Relaxed structures: Pm-3n V3Sn(100) on Pm-3m Ni3Ge(100)

1 cell of V3Sn(100) on 2 of Ni3Ge(100), with [001] along [011]; the film is strained by +1.1% and +1.1% in the plane and −0.8% along its normal. The learned potential PET-MAD placed the film on the substrate, for up to three pairs of terminations. DFT then relaxed up to 6 Å on each side of the interface, with the rest of the substrate held and the rest of the film rigid, and the same atoms of each slab alone.

The interface (8 Ge, 24 Ni, 5 Sn and 15 V atoms), relaxed in r2SCAN+rVV10:
52
Lattice="3.5231 3.5231 0 -3.5231 3.5231 0 0 0 38.4" pbc="T T F"
Ge 0 0.001 6.97
Ni -1.762 1.761 6.96
Ni 1.761 1.761 6.96
Ge 0 3.524 6.97
Ni -0.001 1.762 8.677
Ni -1.762 3.525 8.678
Ni 1.761 3.525 8.678
Ni -0.001 5.286 8.677
Ni 1.76 1.762 10.436
Ni 1.76 5.285 10.436
Ge 0 0 10.456
Ge 0 3.523 10.456
Ni 0 1.762 12.192
Ni -1.762 3.523 12.192
Ni 1.762 3.523 12.192
Ni 0 5.285 12.192
Ge 0 0 13.953
Ni -1.762 1.762 13.953
Ni 1.762 1.762 13.953
Ge 0 3.523 13.953
Ni -0.009 1.758 15.679
Ni -1.762 3.518 15.749
Ni 1.766 3.532 15.679
Ni 0.005 5.285 15.749
Ni 1.705 1.818 17.422
Ge -0.004 0.004 17.505
Ni -1.693 1.693 17.496
Ge 0.043 3.481 17.473
Ni -1.709 3.582 19.113
Ni -0.059 5.231 19.114
Ni 0.084 1.751 19.423
Ni 1.773 3.44 19.423
V -2.05 2.051 20.641
V -1.335 4.859 21.378
V 0.344 3.18 21.501
Sn -0.34 0.341 21.631
V 1.345 5.691 22.877
Sn -0.552 4.066 23.988
V 0.339 1.432 24.063
V 2.082 3.176 24.055
V 1.256 5.783 25.241
V 0.376 3.13 26.462
Sn 3.006 4.024 26.464
V -1.413 4.917 26.463
V 1.245 5.787 27.695
Sn -0.52 4.03 28.813
V 0.366 1.397 28.965
V 2.115 3.143 28.967
V 1.244 5.79 30.189
V 0.373 3.134 31.125
V -1.403 4.919 31.133
Sn 3.007 4.029 31.565

The strained slab of Pm-3n V3Sn(100) alone (5 Sn and 15 V atoms), relaxed in r2SCAN+rVV10:
20
Lattice="3.5231 3.5231 0 -3.5231 3.5231 0 0 0 24" pbc="T T F"
V -1.46 2.142 6.452
Sn 3.344 3.424 7.297
V 0.695 2.588 7.627
V -1.015 4.297 7.628
V 1.69 5.292 8.624
V 0.791 0.871 9.834
V 2.542 2.62 9.961
Sn -0.09 3.512 10.017
V 1.665 5.268 11.203
V 0.848 2.662 12.389
Sn 3.478 3.556 12.391
V -0.941 4.449 12.389
V 1.718 5.319 13.621
Sn -0.048 3.562 14.74
V 0.839 0.929 14.892
V 2.588 2.675 14.894
V 1.716 5.322 16.116
V 0.845 2.666 17.052
V -0.931 4.45 17.06
Sn 3.48 3.561 17.492

The interface (8 Ge, 24 Ni, 5 Sn and 15 V atoms), relaxed in r2SCAN+rVV10:
52
Lattice="3.5231 3.5231 0 -3.5231 3.5231 0 0 0 38.4" pbc="T T F"
Ge 0 0.001 6.821
Ni -1.762 1.761 6.811
Ni 1.761 1.761 6.811
Ge 0 3.524 6.821
Ni -0.001 1.762 8.528
Ni -1.762 3.525 8.529
Ni 1.761 3.525 8.529
Ni -0.001 5.286 8.528
Ge 0 0 10.307
Ni 1.76 1.762 10.287
Ge 0 3.523 10.307
Ni 1.76 5.285 10.287
Ni 0 1.762 12.043
Ni -1.762 3.523 12.043
Ni 1.762 3.523 12.043
Ni 0 5.285 12.043
Ge 0 0 13.804
Ni -1.762 1.762 13.804
Ni 1.762 1.762 13.804
Ge 0 3.523 13.804
Ni 1.764 3.523 15.531
Ni 0 5.287 15.531
Ni 0.006 1.76 15.595
Ni -1.763 3.529 15.595
Ni 1.834 1.834 17.309
Ge 0.008 3.531 17.32
Ni 1.702 5.225 17.289
Ge 3.493 3.493 17.355
Ni 0.041 1.735 18.928
Ni -1.788 3.564 18.928
Ni 1.733 3.545 19.266
Ni 0.022 5.255 19.266
V 1.689 1.689 20.962
Sn -1.013 2.509 20.977
V 3.438 3.438 20.972
V 0.758 4.282 22.082
V -0.067 1.647 23.326
V -1.878 3.458 23.325
Sn 2.551 2.551 23.364
V 0.787 4.31 24.539
V 1.653 1.659 25.778
Sn -0.977 2.551 25.778
V 3.443 3.447 25.78
V 0.788 4.309 26.979
V -0.083 1.658 28.214
V -1.863 3.438 28.222
Sn -0.972 6.071 28.158
V 0.787 4.309 29.52
V -1.735 5.304 30.614
V -0.204 6.834 30.618
Sn -0.968 2.545 30.78
V 0.758 4.344 31.663

The strained slab of Pm-3n V3Sn(100) alone (5 Sn and 15 V atoms), relaxed in r2SCAN+rVV10:
20
Lattice="3.5231 3.5231 0 -3.5231 3.5231 0 0 0 25.6" pbc="T T F"
Sn -0.965 2.554 7.247
V -3.443 3.601 7.795
V -2.009 5.031 7.795
V 0.796 4.316 8.712
V -0.11 1.701 9.912
V -1.82 3.412 9.91
Sn -0.965 6.079 10.045
V 0.795 4.316 11.182
V 1.659 1.665 12.427
Sn -0.971 2.557 12.427
V 3.449 3.454 12.429
V 0.794 4.316 13.628
Sn -0.965 6.077 14.807
V -0.077 1.665 14.863
V -1.856 3.445 14.871
V 0.794 4.316 16.169
V -1.729 5.31 17.263
V -0.197 6.84 17.267
Sn -0.961 2.551 17.429
V 0.765 4.35 18.312
